Relaxed point defects in HgCdSe2 (P-4m2)

Each is one defect in a periodic cell, named by the atoms that it adds and removes. Nearby atoms may have rearranged, and its site needn't be the most stable one. Unless it was free, the lattice is the bulk crystal's, which may come from another functional.

One interstitial Cu atom (Cd12CuHg12Se24), relaxed in r2SCAN+rVV10 with the lattice free:
49
Lattice="8.6285 0.0001 0.0005 0.0001 8.7283 0.0002 -12.942 -13.0922 18.5265" pbc="T T T"
Hg 0.018 0 0.014
Hg 4.334 4.364 0.068
Se 4.333 2.105 1.425
Se 4.333 6.624 1.425
Se 0.017 2.189 1.518
Se 0.018 6.54 1.518
Cd 6.45 -2.112 2.993
Cd 2.214 2.115 2.991
Cd 6.45 2.112 2.993
Cd 2.214 6.613 2.991
Se -2.246 4.364 4.417
Se 2.276 4.364 4.419
Se -2.235 0 4.593
Se 2.274 0 4.589
Cu 0.019 0.001 4.814
Hg 0.013 4.364 5.72
Hg 4.329 4.366 6.118
Hg -4.301 0.001 6.467
Hg 0.023 0 7.474
Se 0.021 -2.561 7.787
Se -4.294 -2.267 7.771
Se -4.294 2.269 7.771
Se 0.021 2.56 7.786
Cd -6.449 -6.431 9.338
Cd -2.137 -6.432 9.336
Cd -6.449 -2.297 9.339
Cd -2.137 -2.295 9.337
Se -6.529 0 10.684
Se -2.061 0.001 10.684
Se -6.34 -4.364 10.947
Se -2.249 -4.364 10.944
Hg -4.295 0 12.1
Hg 0.019 -4.364 12.284
Hg -8.609 -8.728 12.425
Hg -4.292 -4.364 12.743
Se -4.294 -6.696 13.896
Se -8.609 -6.529 13.889
Se -8.609 -2.199 13.889
Se -4.294 -2.032 13.896
Cd -10.762 -10.866 15.421
Cd -6.456 -10.867 15.42
Cd -10.762 -6.59 15.422
Cd -6.456 -6.589 15.421
Se -10.835 -4.364 16.855
Se -6.385 -4.364 16.856
Se -10.736 -8.728 16.965
Se -6.482 -8.728 16.963
Hg -8.611 -4.364 18.276
Hg -4.296 -8.728 18.466

Na in place of one Cd atom (Cd11Hg12NaSe24, charge +1), relaxed in r2SCAN+rVV10:
48
Lattice="-4.3355 -8.671 -6.1054 4.3355 -8.671 6.1054 -8.671 4.3355 6.1054" pbc="T T T"
Se -3.977 -7.162 -3.884
Cd -2.309 -10.784 -3.161
Cd -6.472 -6.753 -2.98
Se -2.864 -8.373 -2.121
Se -6.438 -4.45 -1.699
Se -2.431 -4.122 -1.553
Se -2.221 -12.827 -1.467
Se -6.846 -8.825 -1.44
Hg -8.627 -4.466 -0.238
Hg -4.636 -8.676 -0.058
Hg -4.5 -4.28 0.101
Hg -0.006 -0.205 0.141
Hg -4.402 -13.021 0.16
Se -8.355 -2.314 1.281
Se -4.349 -10.773 1.544
Se -4.33 -6.528 1.494
Se 0.028 -6.341 1.531
Se -0.083 -2.451 1.477
Se 0.038 -10.85 1.625
Se -8.703 -6.418 1.614
Se -4.261 -2.131 1.574
Cd -6.538 -10.873 3.044
Cd -6.465 -6.561 3.02
Cd -2.167 -6.534 2.997
Cd -6.431 -2.135 3.014
Cd -2.213 -10.854 3.079
Cd 2.175 -6.32 3.126
Cd -2.125 -2.224 3.094
Na -10.181 -1.787 3.093
Se -2.103 -8.662 4.509
Se -6.506 -4.346 4.506
Se -6.536 0.003 4.539
Se -6.577 -13.013 4.579
Se -6.336 -8.707 4.573
Se 2.25 -8.476 4.645
Se -2.11 -4.406 4.57
Hg -8.557 -8.146 5.691
Hg -8.86 -0.066 5.737
Hg -4.301 -4.349 6.015
Hg 0.023 -8.706 6.074
Hg -4.151 -8.676 6.238
Hg -4.602 0.025 6.364
Hg -8.143 -4.262 6.53
Se 0.075 -6.551 7.676
Se -4.312 -6.462 7.652
Se -4.385 -2.238 7.686
Cd -2.125 -6.482 9.149
Cd -6.396 -6.314 9.263

Na in place of one Cd atom (Cd23Hg24NaSe48, charge -1), relaxed in r2SCAN+rVV10:
96
Lattice="8.671 0 -12.2108 4.3355 13.0065 -6.1054 8.671 4.3355 12.2108" pbc="T T T"
Cd 10.873 10.849 -15.257
Se 10.842 8.673 -13.756
Se 15.167 12.922 -13.732
Se 10.843 13.013 -13.746
Hg 8.679 8.664 -12.2
Hg 13.002 8.658 -12.196
Hg 8.687 13.008 -12.215
Hg 13.044 12.988 -12.21
Se 8.602 2.171 -10.688
Se 8.68 6.503 -10.677
Se 12.999 6.493 -10.676
Se 8.665 10.842 -10.67
Se 17.349 15.175 -10.691
Se 12.995 10.82 -10.648
Na 10.845 2.149 -9.159
Cd 6.521 6.493 -9.156
Cd 6.505 10.848 -9.151
Cd 10.832 10.844 -9.166
Cd 15.171 10.831 -9.158
Cd 10.838 6.517 -9.139
Se 6.501 4.324 -7.651
Se 6.503 8.668 -7.656
Se 10.834 8.702 -7.651
Se 10.856 13.002 -7.677
Se 15.184 13.01 -7.658
Se 10.832 4.394 -7.637
Se 15.174 8.662 -7.643
Se 6.508 12.997 -7.64
Hg 4.354 4.335 -6.108
Hg 8.702 4.372 -6.125
Hg 12.948 4.377 -6.11
Hg 4.34 8.689 -6.098
Hg 8.669 8.69 -6.107
Hg 12.995 8.684 -6.107
Hg 13.007 13.018 -6.119
Hg 17.347 13.008 -6.105
Hg 8.697 13.057 -6.1
Se 4.336 2.168 -4.56
Se 8.667 2.176 -4.583
Se 4.33 6.507 -4.571
Se 8.658 6.53 -4.553
Se 4.354 10.846 -4.572
Se 17.353 10.842 -4.557
Se 8.667 10.852 -4.574
Se 13.004 10.858 -4.564
Se 13.059 15.177 -4.557
Se 17.371 15.176 -4.556
Se 13.022 6.533 -4.536
Cd 6.518 2.164 -3.07
Cd 10.842 2.165 -3.086
Cd 6.496 6.498 -3.065
Cd 10.831 6.515 -3.055
Cd 10.828 10.861 -3.055
Cd 15.175 10.855 -3.06
Cd 10.867 15.175 -3.071
Cd 2.18 2.169 -3.03
Cd 2.178 6.494 -3.04
Cd 15.186 6.51 -3.042
Cd 6.513 10.803 -3.03
Cd 15.205 15.175 -3.043
Se 6.525 4.338 -1.575
Se 10.839 4.332 -1.56
Se 15.162 4.314 -1.573
Se 15.165 8.697 -1.56
Se 2.179 4.343 -1.532
Se 6.496 8.627 -1.533
Se 10.826 8.685 -1.542
Se 10.835 13.016 -1.528
Se 15.179 13.01 -1.535
Hg 4.377 4.289 0.005
Hg 8.673 4.331 -0.006
Hg 13.007 4.329 -0.012
Hg 17.319 4.383 0.005
Hg 17.33 8.631 0.007
Hg 8.66 8.668 0.012
Hg 13.004 8.68 -0.005
Hg 8.619 12.976 -0.01
Hg 12.997 13.012 -0.002
Se 4.414 2.171 1.525
Se 12.953 6.502 1.535
Se 13.017 10.843 1.55
Se 13.014 15.177 1.547
Se 8.654 6.492 1.552
Se 8.692 10.822 1.578
Cd 15.141 6.495 3.017
Cd 10.824 15.164 3.027
Cd 6.481 6.485 3.059
Cd 10.815 6.499 3.066
Cd 10.854 10.837 3.067
Se 6.495 4.326 4.58
Se 10.84 4.333 4.574
Se 10.844 8.667 4.572
Se 10.844 13.01 4.562
Hg 8.657 4.339 6.103
Hg 8.672 8.669 6.111
Se 8.686 6.505 7.66

One interstitial H atom (Cd12HHg12Se24, charge +1), loosely relaxed in r2SCAN+rVV10:
49
Lattice="-4.3355 -8.671 -6.1054 4.3355 -8.671 6.1054 -8.671 4.3355 6.1054" pbc="T T T"
Se -4.331 -6.759 -4.47
H -4.341 -8.02 -3.683
Cd -2.2 -10.826 -3.081
Cd -6.601 -6.415 -2.985
Se -2.271 -13.011 -1.542
Se -2.118 -8.675 -1.538
Se -6.53 -8.635 -1.534
Se -6.521 -4.28 -1.491
Se -2.166 -4.278 -1.499
Hg -4.321 -8.63 -0.066
Hg -4.343 -4.35 0.021
Hg -4.427 -12.971 0.09
Hg 0.009 -8.673 0.059
Hg -8.654 -4.377 0.114
Se -4.349 -10.771 1.53
Se -4.312 -6.511 1.541
Se -0.013 -2.164 1.502
Se -0.029 -10.873 1.612
Se -8.658 -6.551 1.594
Se 0.006 -6.511 1.571
Se -8.653 -2.154 1.561
Se -4.342 -2.191 1.579
Cd -6.52 -10.839 3.018
Cd -2.161 -2.119 3.047
Cd -2.239 -10.818 3.079
Cd -6.453 -6.528 3.054
Cd -2.163 -6.47 3.063
Cd -6.499 -2.178 3.089
Cd -10.74 -2.095 3.141
Se -6.398 -12.998 4.539
Se 2.064 -8.659 4.527
Se -2.155 -4.294 4.543
Se -6.426 -8.711 4.593
Se -2.168 -8.642 4.557
Se -6.53 -4.364 4.571
Se -6.51 0.008 4.564
Hg -8.691 -8.208 5.736
Hg -4.337 -4.326 6.04
Hg -8.649 -0.045 6.125
Hg -4.358 -0.014 6.107
Hg -0.059 -8.734 6.156
Hg -4.252 -8.631 6.188
Se 0.004 -6.515 7.622
Se -4.336 -2.185 7.634
Se -4.316 -6.447 7.66
Cd -6.475 -6.505 9.142
Cd -2.14 -6.511 9.149
Cd -6.473 -2.156 9.137
Hg -4.34 -4.598 11.847

One interstitial H atom (Cd12HHg12Se24, charge -1), relaxed in r2SCAN+rVV10:
49
Lattice="-4.3355 -8.671 -6.1054 4.3355 -8.671 6.1054 -8.671 4.3355 6.1054" pbc="T T T"
Cd -6.603 -6.443 -3.018
Se -2.175 -4.501 -1.69
Se -2.172 -12.931 -1.644
Se -6.494 -8.667 -1.566
Se -2.187 -8.703 -1.463
Se -6.496 -4.298 -1.495
Hg -0.11 -4.507 -0.066
Hg -4.242 -4.333 -0.063
Hg -4.273 -13.034 -0.037
Hg -0.067 -12.844 -0.045
Hg -0.015 -8.664 0.037
Hg -8.709 -4.301 -0.013
Hg -4.359 -8.655 0.052
Hg -12.532 -4.346 0.364
Se -0.19 -14.945 1.526
Se -4.313 -10.856 1.538
Se -8.662 -6.5 1.516
Se -0.132 -2.411 1.534
Se -4.35 -2.18 1.515
Se -8.669 -2.122 1.517
Se 0.064 -10.784 1.63
Se -4.321 -6.469 1.565
Se 0.07 -6.547 1.635
H -11.145 -4.282 1.574
Cd -10.953 -2.418 2.839
Cd -10.917 -6.387 2.912
Cd -6.51 -10.798 2.997
Cd -6.511 -6.481 3.046
Cd -6.513 -2.158 3.026
Cd -2.154 -10.835 3.06
Cd -2.146 -6.5 3.065
Cd -2.223 -2.212 3.078
Cd 2.206 -10.815 3.196
Cd 2.235 -6.587 3.179
Se -6.439 -13.003 4.407
Se -6.516 -8.652 4.55
Se -6.545 0.002 4.546
Se -2.086 -8.667 4.579
Se -2.191 -4.359 4.619
Se -6.526 -4.314 4.56
Se 2.496 -8.698 4.751
Hg -4.305 -8.659 6.04
Hg 0.192 -8.703 6.022
Hg -4.354 0.025 6.044
Hg -4.37 -4.334 6.141
Se -4.396 -6.524 7.64
Se -0.032 -6.542 7.6
Se -4.361 -2.13 7.632
Cd -2.202 -6.533 9.088

One interstitial Ag atom (AgCd12Hg12Se24, charge +1), relaxed in r2SCAN+rVV10:
49
Lattice="-4.3355 -8.671 -6.1054 4.3355 -8.671 6.1054 -8.671 4.3355 6.1054" pbc="T T T"
Cd -6.523 -6.481 -3.059
Ag -4.33 -8.671 -3.039
Se -2.206 -13.016 -1.552
Se -2.217 -4.331 -1.551
Se -6.6 -8.67 -1.491
Se -2.072 -8.668 -1.475
Se -6.502 -4.333 -1.55
Hg -8.661 -4.317 -0.022
Hg -4.371 -4.313 0.018
Hg -4.347 -8.673 0.053
Se -0.002 -15.094 1.477
Se -4.336 -10.853 1.536
Se -4.33 -6.489 1.534
Se 0.013 -2.253 1.478
Se -8.666 -2.176 1.549
Se -4.33 -2.155 1.543
Se -0.007 -10.862 1.591
Se -8.652 -6.466 1.557
Se 0.006 -6.481 1.593
Cd -6.493 -10.845 3.047
Cd -6.48 -6.532 3.049
Cd -6.493 -2.167 3.034
Cd -2.177 -2.188 3.042
Cd -10.821 -2.15 3.045
Cd -2.198 -10.834 3.066
Cd -10.811 -6.519 3.054
Cd -2.191 -6.508 3.062
Se -6.499 -4.34 4.529
Se -2.156 -4.337 4.55
Se -6.483 0.018 4.52
Se -6.492 -13 4.563
Se -6.455 -8.686 4.558
Se -2.175 -8.669 4.557
Se 2.141 -8.682 4.558
Hg -8.667 -8.493 5.946
Hg -8.68 -0.186 5.943
Hg -4.306 -8.674 6.139
Hg -0.023 -8.673 6.097
Hg -4.331 -4.366 6.051
Hg -0.026 -4.357 6.122
Hg -8.483 -4.335 6.251
Hg -4.508 -0.008 6.264
Se -4.331 -6.492 7.644
Se 0 -6.516 7.645
Se -4.322 -2.223 7.651
Cd -2.164 -6.465 9.135
Cd -6.475 -6.507 9.156
Cd -6.467 -2.181 9.17
Hg -4.348 -4.338 12.137

One interstitial Al atom (AlCd12Hg12Se24, charge +3), relaxed in r2SCAN+rVV10:
49
Lattice="-4.3355 -8.671 -6.1054 4.3355 -8.671 6.1054 -8.671 4.3355 6.1054" pbc="T T T"
Al -4.317 -8.666 -3.091
Cd -6.629 -6.368 -3.054
Se -6.303 -8.675 -1.671
Se -2.32 -8.655 -1.697
Se -2.189 -13.072 -1.582
Se -6.504 -4.293 -1.526
Se -2.206 -4.256 -1.499
Hg -8.645 -4.258 0.02
Hg -4.394 -4.344 0.02
Hg -4.298 -8.675 0.256
Se -4.307 -10.905 1.546
Se -8.539 -6.474 1.503
Se 0.027 -6.431 1.55
Se -4.357 -2.174 1.513
Se -0.015 -15.352 1.612
Se -0.03 -10.931 1.573
Se -4.3 -6.456 1.572
Se -8.609 -2.142 1.569
Se 0.031 -1.98 1.61
Cd -6.474 -10.831 3.028
Cd -10.668 -6.619 2.999
Cd -2.267 -2.299 3.018
Cd -10.749 -1.981 3.014
Cd -2.199 -10.814 3.089
Cd -6.438 -6.597 3.092
Cd -2.148 -6.519 3.057
Cd -6.457 -2.147 3.069
Se -2.134 -8.659 4.543
Se 2.062 -8.67 4.483
Se -6.558 -4.357 4.501
Se -6.378 0.077 4.496
Se -6.42 -12.978 4.552
Se -6.376 -8.734 4.603
Se -2.126 -4.371 4.551
Hg -8.601 -0.328 5.743
Hg -8.634 -8.367 5.767
Hg -4.353 -4.454 5.936
Hg -0.022 -8.688 6.123
Hg 0 -4.358 6.099
Hg -4.194 -8.646 6.174
Hg -8.309 -4.36 6.423
Hg -4.579 -0.053 6.391
Se -4.323 -6.472 7.642
Se -0.014 -6.512 7.602
Se -4.25 -2.3 7.578
Cd -6.469 -6.509 9.112
Cd -2.153 -6.403 9.097
Cd -6.395 -2.193 9.081
Hg -4.37 -4.345 11.841

One interstitial Al atom (AlCd12Hg12Se24, charge +1), loosely relaxed in r2SCAN+rVV10:
49
Lattice="-4.3355 -8.671 -6.1054 4.3355 -8.671 6.1054 -8.671 4.3355 6.1054" pbc="T T T"
Al -3.32 -8.623 -4.008
Cd -6.504 -6.321 -2.832
Se -2.213 -8.638 -1.811
Se -6.476 -8.658 -1.567
Se -2.245 -13.251 -1.386
Se -7.016 -4.293 -1.277
Se -2.43 -4.089 -1.273
Hg -4.224 -8.586 -0.132
Hg -4.893 -4.428 0.13
Hg -8.405 -8.7 0.193
Hg -9.849 -4.225 0.869
Se -0.046 -6.398 1.346
Se -0.114 -11.031 1.472
Se -4.209 -10.735 1.451
Se -4.296 -6.549 1.574
Se 0.097 -2.079 1.568
Se -0.012 -15.18 1.708
Se -8.525 -6.58 1.66
Se -4.292 -2.302 1.674
Se -8.519 -1.913 1.717
Cd -6.417 -10.75 2.833
Cd 2.056 -6.518 2.929
Cd 2.076 -10.892 2.956
Cd -2.098 -6.475 3.005
Cd -10.673 -6.917 3.107
Cd -2.058 -2.17 3.079
Cd -10.716 -1.664 3.127
Cd -2.193 -11.019 3.168
Cd -6.405 -6.641 3.154
Cd -6.403 -2.043 3.23
Se -6.15 -12.982 4.235
Se -1.961 -8.686 4.449
Se 1.952 -8.693 4.483
Se -6.526 -4.364 4.528
Se -6.263 -8.813 4.628
Se -2.13 -4.353 4.561
Se -6.303 0.147 4.69
Hg -8.665 -0.009 5.631
Hg -8.547 -8.715 5.785
Hg -4.34 -4.366 6.014
Hg -3.978 -8.635 6.115
Hg -8.412 -4.42 6.349
Hg -0.153 -4.332 6.3
Hg -0.118 -8.82 6.366
Se -4.368 -6.477 7.644
Se 0.124 -6.563 7.661
Se -4.365 -2.262 7.66
Cd -2.121 -6.587 9.005
Hg -4.245 -4.337 10.84

One interstitial Al atom (AlCd12Hg12Se24, charge +2, atomic moments summing to 0.6 μB), relaxed in r2SCAN+rVV10:
49
Lattice="-4.3355 -8.671 -6.1054 4.3355 -8.671 6.1054 -8.671 4.3355 6.1054" pbc="T T T"
Al -3.205 -8.617 -4.038
Cd -2.094 -11.28 -2.939
Cd -6.46 -6.362 -2.882
Cd -2.125 -5.97 -2.907
Se -2.165 -8.641 -1.843
Se -6.484 -8.653 -1.568
Se -2.245 -13.291 -1.367
Se -6.963 -4.326 -1.305
Se -2.397 -4.032 -1.249
Hg -4.236 -8.63 -0.168
Hg -8.514 -8.742 0.093
Hg -4.836 -4.411 0.127
Hg -9.429 -4.275 0.794
Se -0.055 -6.423 1.39
Se -0.11 -11.018 1.503
Se -4.206 -10.751 1.46
Se -4.284 -6.569 1.523
Se 0.145 -2.03 1.509
Se 0.058 -15.212 1.634
Se -8.615 -6.645 1.686
Se -4.298 -2.271 1.651
Se -8.628 -1.921 1.727
Cd -6.386 -10.776 2.893
Cd -2.13 -6.496 3.028
Cd -2.045 -2.129 3.027
Cd -6.394 -6.576 3.091
Cd -2.202 -10.993 3.181
Cd -6.434 -2.136 3.175
Se -6.269 -12.971 4.427
Se -2.025 -8.69 4.493
Se 1.86 -8.686 4.452
Se -2.115 -4.322 4.505
Se -6.316 -8.751 4.579
Se -6.498 -4.38 4.56
Se -6.357 0.073 4.619
Hg -8.666 -0.09 5.693
Hg -8.564 -8.638 5.799
Hg -4.279 -4.356 6.022
Hg -4.098 -8.6 6.084
Hg -0.167 -4.323 6.263
Hg -0.152 -8.762 6.376
Hg -8.388 -4.424 6.372
Se -4.319 -6.47 7.665
Se 0.116 -6.517 7.685
Se -4.315 -2.251 7.669
Cd -6.562 -6.546 9.042
Cd -6.574 -2.182 9.011
Cd -2.094 -6.542 9.076
Hg -4.377 -4.332 10.99

One interstitial Cu atom (Cd24CuHg24Se48, charge +1), relaxed in r2SCAN+rVV10:
97
Lattice="8.671 0 -12.2108 4.3355 13.0065 -6.1054 8.671 4.3355 12.2108" pbc="T T T"
Cu 13.659 13.027 -15.947
Cd 10.87 10.826 -15.273
Se 15.107 13.007 -13.864
Se 10.825 8.666 -13.759
Se 10.842 13.01 -13.785
Hg 12.963 8.693 -12.2
Hg 12.977 13.019 -12.194
Se 8.698 2.206 -10.707
Se 8.677 6.516 -10.662
Se 13.014 6.521 -10.668
Se 8.691 10.859 -10.701
Se 13.013 10.855 -10.673
Se 17.312 15.175 -10.72
Cd 6.532 2.185 -9.169
Cd 10.908 2.312 -9.164
Cd 10.851 6.507 -9.165
Cd 15.179 10.84 -9.167
Cd 10.84 10.86 -9.175
Se 6.484 4.351 -7.661
Se 6.576 8.691 -7.696
Se 10.862 8.684 -7.687
Se 15.185 8.678 -7.67
Se 6.561 13.008 -7.691
Se 10.828 13.013 -7.659
Se 15.172 13.005 -7.67
Se 10.834 4.389 -7.601
Hg 8.62 4.343 -6.1
Hg 13.045 4.375 -6.108
Hg 8.735 8.656 -6.115
Hg 13.014 8.695 -6.132
Hg 8.687 13.015 -6.068
Hg 12.997 13.02 -6.128
Hg 17.296 13.002 -6.09
Se 4.357 2.19 -4.604
Se 8.672 2.176 -4.57
Se 4.347 6.536 -4.569
Se 8.679 6.513 -4.566
Se 13.011 6.536 -4.578
Se 4.367 10.825 -4.592
Se 8.71 10.826 -4.577
Se 17.351 10.831 -4.565
Se 13.029 10.851 -4.587
Se 13.033 15.184 -4.587
Se 17.361 15.168 -4.555
Cd 6.499 2.16 -3.069
Cd 10.837 2.165 -3.062
Cd 6.515 6.515 -3.064
Cd 10.85 6.512 -3.068
Cd 15.19 6.518 -3.101
Cd 6.574 10.698 -3.057
Cd 10.878 10.823 -3.077
Cd 15.179 10.828 -3.068
Cd 15.185 15.167 -3.063
Se 2.253 4.327 -1.593
Se 6.528 4.339 -1.583
Se 10.838 4.34 -1.574
Se 15.071 4.33 -1.608
Se 10.851 8.677 -1.558
Se 15.147 8.661 -1.553
Se 10.855 13.013 -1.606
Se 15.173 12.994 -1.564
Se 6.503 8.627 -1.492
Hg 17.391 8.887 -0.201
Hg 8.673 4.35 -0.016
Hg 4.406 4.379 -0.002
Hg 8.708 8.661 0.006
Hg 12.982 8.698 0.025
Hg 8.758 13.012 -0.026
Hg 13.005 13.021 -0.029
Hg 17.323 13.024 -0.011
Hg 12.931 4.344 0.053
Se 4.374 2.198 1.527
Se 8.683 6.504 1.54
Se 8.653 10.861 1.503
Se 12.996 10.877 1.539
Se 13.008 15.189 1.511
Se 13.02 6.526 1.553
Cd 6.541 2.196 3.028
Cd 6.514 6.516 3.039
Cd 10.845 6.52 3.048
Cd 15.165 10.84 3.035
Cd 10.815 10.875 3.024
Cd 10.824 15.161 2.977
Cd 15.187 15.188 2.994
Se 6.512 4.348 4.541
Se 10.843 4.339 4.529
Se 10.837 8.707 4.525
Se 10.796 13.034 4.543
Hg 13.037 12.867 5.913
Hg 8.684 4.356 6.07
Hg 12.998 4.356 6.073
Hg 8.68 8.691 6.072
Hg 12.978 8.706 6.088
Se 8.687 6.518 7.619
Cd 10.862 6.495 9.1
Cd 10.845 10.852 9.14
Hg 8.618 4.356 11.939

One interstitial P atom (Cd12Hg12PSe24, charge -3), loosely relaxed in r2SCAN+rVV10:
49
Lattice="-4.3355 -8.671 -6.1054 4.3355 -8.671 6.1054 -8.671 4.3355 6.1054" pbc="T T T"
Cd -2.527 -6.453 -3.271
Cd -7.002 -6.299 -2.96
Se -2.208 -12.703 -1.733
Se -6.521 -8.641 -1.63
Se -2.129 -8.501 -1.474
Se -2.347 -4.432 -1.459
Se -6.561 -4.217 -1.398
Hg -8.802 -4.078 -0.179
Hg -0.118 -13.23 -0.138
Hg -4.322 -8.672 -0.081
Hg -8.476 -8.07 0.021
Hg -0.136 -4.3 0.137
Hg -4.384 -4.409 0.26
P -10.855 -3.916 1.006
Se -4.329 -10.857 1.425
Se -0.005 -10.934 1.41
Se -0.316 -2.143 1.545
Se -0.596 -15.058 1.625
Se -0.058 -6.558 1.6
Se -4.373 -2.143 1.618
Se -4.35 -6.623 1.698
Se -8.34 -6.383 1.908
Se -8.566 -1.476 2.273
Cd -10.906 -6.009 2.622
Cd -2.158 -10.901 2.898
Cd 2.08 -11.076 2.995
Cd -6.524 -10.843 2.955
Cd 2.128 -6.274 3.022
Cd -2.18 -6.493 3.197
Cd -2.266 -2.395 3.226
Cd -6.339 -2.224 3.385
Cd -6.326 -6.779 3.492
Se -6.174 -13.343 3.561
Se 2.434 -8.703 4.25
Se -1.796 -8.795 4.462
Se -6.325 -9.021 4.831
Se -6.285 -4.423 4.767
Se -2.364 -4.442 4.823
Se -6.432 0.005 4.872
Hg -8.308 -12.937 5.551
Hg -3.741 -9.328 6.009
Hg 0.053 -4.435 5.961
Hg -8.576 -4.375 6.054
Hg 0.658 -8.704 6.156
Hg -4.401 -4.289 6.922
Se -4.598 -6.783 7.355
Se -0.263 -6.679 7.496
Se -4.369 -1.85 7.606
Cd -2.568 -7.082 8.959

One interstitial P atom (Cd12Hg12PSe24, charge -1), loosely relaxed in r2SCAN+rVV10:
49
Lattice="-4.3355 -8.671 -6.1054 4.3355 -8.671 6.1054 -8.671 4.3355 6.1054" pbc="T T T"
Cd -2.25 -10.961 -2.903
Cd -6.607 -6.196 -2.926
Se -2.052 -8.595 -1.703
Se -6.439 -8.528 -1.572
Se -2.157 -13.081 -1.386
Se -2.252 -4.248 -1.393
Se -6.91 -4.202 -1.272
Hg -8.589 -8.647 -0.129
Hg -4.164 -8.406 -0.148
Hg -4.62 -4.226 -0.129
Hg -0.019 -8.808 -0.018
Hg -4.371 -13.037 0.15
Hg -0.171 -4.343 0.255
Hg -9.438 -4.909 0.702
Se -4.18 -10.627 1.307
Se -4.251 -6.36 1.532
Se -0.041 -10.922 1.559
Se 0.009 -6.599 1.582
Se -0.028 -2.104 1.638
Se -0.094 -15.178 1.743
Se -4.345 -2.179 1.677
Se -8.512 -2.203 1.815
Se -8.534 -6.89 1.956
Cd -6.451 -10.449 2.665
Cd -10.818 -1.934 3.026
Cd -2.225 -10.927 3.089
Cd -2.137 -6.455 3.112
Cd 2.163 -6.473 3.111
Cd -6.258 -6.314 3.218
Cd -2.169 -2.123 3.15
Cd -6.411 -1.892 3.306
Se -5.787 -12.909 3.487
Se -2.146 -8.688 4.531
Se 2.144 -8.73 4.509
Se -6.422 -8.597 4.554
Se -2.176 -4.306 4.652
Se -6.435 -4.173 4.689
Se -6.594 0.263 4.801
P -6.438 -12.104 5.492
Hg -4.286 -9.139 6.045
Hg 0.012 -8.84 6.087
Hg -8.542 -8.864 6.17
Hg -4.287 -4.448 6.305
Se -4.429 -6.741 7.533
Se 0.044 -6.647 7.593
Se -4.418 -2.129 7.593
Cd -2.264 -6.654 8.965
Cd -6.514 -6.559 9.119
Hg -4.278 -4.417 11.927

One interstitial P atom (Cd12Hg12PSe24, charge +1), relaxed in r2SCAN+rVV10:
49
Lattice="-4.3355 -8.671 -6.1054 4.3355 -8.671 6.1054 -8.671 4.3355 6.1054" pbc="T T T"
Cd -6.441 -6.496 -2.982
Se -2.128 -4.181 -1.555
Se -2.186 -13.117 -1.508
Se -6.379 -8.679 -1.517
Se -2.145 -8.668 -1.523
Se -6.353 -4.302 -1.526
Hg -0.025 -13.086 -0.026
Hg -4.34 -12.975 0.045
Hg -8.478 -8.707 0.096
Hg -4.251 -8.738 0.09
Hg -4.234 -4.38 0.062
Hg -8.352 -4.319 0.155
P -12.038 -4.409 0.695
Se -0.112 -10.868 1.41
Se -0.08 -6.387 1.401
Se -8.549 -6.532 1.612
Se -4.271 -6.529 1.578
Se 0.285 -2.293 1.578
Se -4.184 -2.178 1.577
Se 0.11 -15.075 1.689
Se -4.344 -10.876 1.654
Se -8.565 -2.161 1.671
Cd -1.973 -2.12 3.025
Cd -2.132 -10.794 3.099
Cd -6.397 -6.549 3.124
Cd -2.11 -6.495 3.084
Cd -6.341 -2.221 3.104
Cd -6.477 -10.9 3.214
Cd -10.624 -6.567 3.227
Cd -10.729 -2.097 3.19
Se 1.345 -8.617 4.072
Se -2.088 -4.293 4.532
Se -6.479 -8.702 4.64
Se -2.309 -8.639 4.61
Se -6.436 -4.372 4.612
Se -6.29 -0.043 4.597
Se -6.289 -13.101 4.765
Hg 3.354 -8.659 5.461
Hg -8.565 0.022 5.874
Hg -8.631 -4.291 6.11
Hg -4.238 -4.316 6.073
Hg -4.393 -8.667 6.263
Hg -0.312 -8.651 6.331
Se 0.055 -6.457 7.727
Se -4.263 -6.436 7.72
Se -4.246 -2.219 7.728
Cd -6.583 -6.544 8.927
Cd -6.555 -2.033 8.926
Cd -2.114 -6.549 9.232

One interstitial P atom (Cd12Hg12PSe24, charge -2, atomic moments summing to 0.6 μB), relaxed in r2SCAN+rVV10:
49
Lattice="-4.3355 -8.671 -6.1054 4.3355 -8.671 6.1054 -8.671 4.3355 6.1054" pbc="T T T"
Cd -2.271 -6.457 -3.116
Cd -6.741 -6.395 -2.925
Se -2.194 -12.781 -1.555
Se -6.429 -8.661 -1.551
Se -2.017 -8.561 -1.446
Se -2.284 -4.401 -1.366
Se -6.649 -4.243 -1.385
Hg -8.97 -4.157 -0.26
Hg -8.547 -8.245 -0.056
Hg -0.065 -13.079 -0.001
Hg -4.207 -8.542 -0.049
Hg -4.303 -13.033 0.074
Hg -0.035 -4.4 0.088
Hg -4.466 -4.365 0.18
P -10.994 -4.118 1.052
Se -4.274 -10.742 1.467
Se 0.034 -10.909 1.607
Se -0.182 -2.259 1.58
Se -0.253 -14.981 1.736
Se -4.33 -6.538 1.708
Se 0.002 -6.545 1.66
Se -8.509 -6.436 1.747
Se -4.324 -2.189 1.702
Se -8.545 -1.877 1.9
Cd -6.596 -10.781 2.756
Cd -10.914 -6.23 2.877
Cd -2.173 -10.856 3.03
Cd 2.19 -6.275 3.108
Cd -2.143 -6.458 3.192
Cd -2.159 -2.334 3.237
Cd -6.443 -6.61 3.314
Cd -6.41 -2.138 3.338
Se -6.382 -13.207 3.564
Se 2.32 -8.691 4.325
Se -6.503 -8.901 4.607
Se -1.931 -8.726 4.574
Se -6.404 -4.369 4.708
Se -6.488 0.121 4.685
Se -2.273 -4.406 4.827
Hg -4.167 -9.152 5.843
Hg 0.405 -8.874 6.114
Hg -8.568 -4.408 6.24
Hg -4.388 -4.349 6.619
Se -4.568 -6.805 7.374
Se 0.007 -6.677 7.522
Se -4.483 -1.927 7.501
Cd -2.361 -6.922 8.732
Cd -6.448 -6.733 9.191
Hg -4.107 -4.316 11.663
